Relaxed structures: Fm-3m Mg2Ge(110) on P42/nmc ZrO2(100)

2 cells of Mg2Ge(110) on 3 of ZrO2(100), with [001] along [011]; the film is strained by +0.4% and −1.8% in the plane and +0.5% along its normal. The learned potential PET-MAD placed the film on the substrate, for up to three pairs of terminations. DFT then relaxed up to 6 Å on each side of the interface, with the rest of the substrate held and the rest of the film rigid, and the same atoms of each slab alone.

The interface (20 Ge, 40 Mg, 66 O and 33 Zr atoms), relaxed in r2SCAN+rVV10:
159
Lattice="3.5958 5.2012 0 -7.1917 5.2012 0 0 0 56" pbc="T T F"
O -1.799 3.429 7.544
O 1.797 3.429 7.544
O -5.395 6.178 7.489
O -1.799 6.178 7.489
O 1.797 6.178 7.489
O -1.799 8.63 7.544
Zr 0 2.107 7.828
Zr -3.596 7.309 7.828
Zr 0 7.309 7.828
Zr -5.393 4.759 9.094
Zr -1.797 4.759 9.094
Zr 1.799 4.759 9.094
O 0.001 0.749 9.348
O -3.594 5.95 9.348
O 0.001 5.95 9.348
O -3.597 3.389 9.381
O -0.001 3.389 9.381
O -3.597 8.59 9.381
O -5.396 4.185 11.157
O -1.8 4.185 11.157
O 1.796 4.185 11.157
O -1.797 1.598 11.312
Zr 0.003 2.546 11.315
O -5.393 6.799 11.312
O -1.797 6.799 11.312
Zr -3.593 7.747 11.315
Zr 0.003 7.747 11.315
O 0 1.041 13
O -3.596 3.642 13
O 0 3.642 13
Zr -5.394 5.201 13
Zr -1.798 5.201 13
Zr 1.798 5.201 13
O -3.596 6.242 13
O 0 6.242 13
O -3.596 8.843 13
O -1.798 1.56 14.797
Zr -3.596 2.601 14.797
Zr 0 2.601 14.797
O -5.394 4.16 14.797
O -1.798 4.16 14.797
O 1.798 4.16 14.797
O -5.394 6.761 14.797
O -1.798 6.761 14.797
Zr -3.596 7.802 14.797
O 0 1.041 16.595
O -3.596 3.642 16.595
O 0 3.642 16.595
Zr -5.394 5.201 16.595
Zr -1.798 5.201 16.595
Zr 1.798 5.201 16.595
O -3.596 6.242 16.595
O 0 6.242 16.595
O -3.596 8.843 16.595
O -1.798 1.56 18.393
Zr -3.596 2.601 18.393
Zr 0 2.601 18.393
O -5.394 4.16 18.393
O -1.798 4.16 18.393
O 1.798 4.16 18.393
O -5.394 6.761 18.393
O -1.798 6.761 18.393
Zr -3.596 7.802 18.393
O 0 1.041 20.191
O -3.596 3.642 20.191
O 0 3.642 20.191
Zr -5.394 5.201 20.191
Zr -1.798 5.201 20.191
Zr 1.798 5.201 20.191
O -3.596 6.242 20.191
O 0 6.242 20.191
O -3.596 8.843 20.191
O -1.841 1.653 21.74
O -5.48 4.111 21.892
Zr -3.603 2.61 21.984
Zr -0.076 2.556 21.962
O 1.992 4.184 22.043
O -5.395 6.724 22.022
O -1.775 6.741 22.031
Zr -3.574 7.818 21.989
O -1.818 4.155 22.076
O -0.168 1.042 23.607
Zr -5.475 5.213 23.63
O -3.615 6.151 23.748
O 0.252 3.576 23.788
O 0.215 6.152 23.763
O -4.023 3.576 23.858
Zr -1.694 5.258 23.86
Zr 1.931 4.904 24.026
O -3.41 8.815 23.977
O -1.788 3.703 25.187
O -5.596 6.308 25.434
O -1.784 6.706 25.401
Zr 0.201 7.575 25.416
Zr -0.031 2.552 25.534
Zr -3.811 7.33 25.571
O 1.934 3.702 25.761
O -1.594 1.156 25.883
O -3.945 3.029 27.134
Mg 1.989 4.93 27.425
Ge -0.447 4.229 28.109
Mg -1.257 6.908 28.229
Mg -3.109 4.328 28.268
Ge -3.847 6.914 28.262
Mg 0.902 2.146 28.812
Ge -0.354 0.404 30.328
Mg 0.556 5.505 30.391
Mg -3.07 8.238 30.421
Ge -3.959 2.943 30.543
Mg -1.332 2.995 30.512
Mg -4.776 5.518 30.529
Mg 0.545 1.713 32.695
Ge -0.336 4.3 32.724
Mg 2.368 4.314 32.704
Ge -3.946 6.901 32.726
Mg -1.239 6.882 32.73
Mg -3.049 4.277 32.762
Ge -0.347 0.393 34.982
Ge -3.943 2.993 34.982
Mg -1.238 2.994 34.982
Mg -4.834 5.594 34.982
Mg 0.543 5.593 34.982
Mg -3.053 8.194 34.982
Mg 0.543 1.692 37.235
Mg -3.053 4.293 37.235
Ge -0.347 4.294 37.235
Mg 2.357 4.294 37.236
Ge -3.943 6.894 37.235
Mg -1.238 6.894 37.236
Ge -0.347 0.393 39.489
Ge -3.943 2.993 39.489
Mg -1.238 2.994 39.489
Mg -4.834 5.594 39.489
Mg 0.543 5.593 39.489
Mg -3.053 8.194 39.489
Mg 0.543 1.692 41.743
Mg -3.053 4.293 41.743
Ge -0.347 4.294 41.743
Mg 2.357 4.294 41.743
Ge -3.943 6.894 41.743
Mg -1.238 6.894 41.743
Ge -0.347 0.393 43.996
Ge -3.943 2.993 43.996
Mg -1.238 2.994 43.997
Mg -4.834 5.594 43.997
Mg 0.543 5.593 43.996
Mg -3.053 8.194 43.996
Mg 0.531 1.67 46.271
Mg -3.064 4.27 46.271
Ge -0.349 4.294 46.3
Mg 2.37 4.313 46.27
Ge -3.945 6.895 46.3
Mg -1.226 6.914 46.27
Mg -1.298 2.887 48.436
Mg -4.894 5.487 48.436
Mg 0.605 5.702 48.43
Mg -2.991 8.302 48.43
Ge -0.346 0.392 48.528
Ge -3.941 2.993 48.528

The strained slab of Fm-3m Mg2Ge(110) alone (20 Ge and 40 Mg atoms), relaxed in r2SCAN+rVV10:
60
Lattice="3.5958 5.2012 0 -7.1917 5.2012 0 0 0 33.6" pbc="T T F"
Ge -0.374 4.286 6.606
Ge -3.969 6.887 6.606
Mg 0.578 1.793 6.729
Mg 2.271 4.178 6.729
Mg -3.017 4.394 6.729
Mg -1.325 6.779 6.729
Ge -0.373 0.385 8.86
Ge -3.969 2.986 8.86
Mg -1.251 3.01 8.894
Mg -4.846 5.611 8.894
Mg 0.503 5.561 8.894
Mg -3.092 8.162 8.894
Mg 0.521 1.694 11.157
Mg -3.075 4.295 11.157
Ge -0.374 4.286 11.183
Mg 2.326 4.277 11.156
Ge -3.97 6.886 11.183
Mg -1.269 6.878 11.156
Ge -0.375 0.385 13.411
Ge -3.971 2.986 13.411
Mg -1.266 2.986 13.412
Mg -4.862 5.587 13.412
Mg 0.515 5.585 13.411
Mg -3.08 8.186 13.411
Mg 0.515 1.685 15.665
Mg -3.08 4.285 15.665
Ge -0.375 4.286 15.665
Mg 2.33 4.286 15.665
Ge -3.971 6.887 15.665
Mg -1.266 6.887 15.665
Ge -0.375 0.385 17.919
Ge -3.971 2.986 17.919
Mg -1.266 2.986 17.919
Mg -4.862 5.587 17.919
Mg 0.515 5.585 17.919
Mg -3.08 8.186 17.919
Mg 0.515 1.685 20.172
Mg -3.08 4.285 20.172
Ge -0.375 4.286 20.172
Mg 2.33 4.286 20.173
Ge -3.971 6.887 20.172
Mg -1.266 6.887 20.173
Ge -0.375 0.385 22.426
Ge -3.971 2.986 22.426
Mg -1.266 2.986 22.426
Mg -4.862 5.587 22.426
Mg 0.515 5.585 22.426
Mg -3.08 8.186 22.426
Mg 0.504 1.662 24.7
Mg -3.092 4.263 24.7
Ge -0.376 4.286 24.729
Mg 2.342 4.305 24.699
Ge -3.972 6.887 24.729
Mg -1.254 6.906 24.699
Mg -1.326 2.879 26.866
Mg -4.922 5.48 26.866
Mg 0.577 5.694 26.859
Mg -3.019 8.295 26.859
Ge -0.373 0.385 26.958
Ge -3.969 2.985 26.958
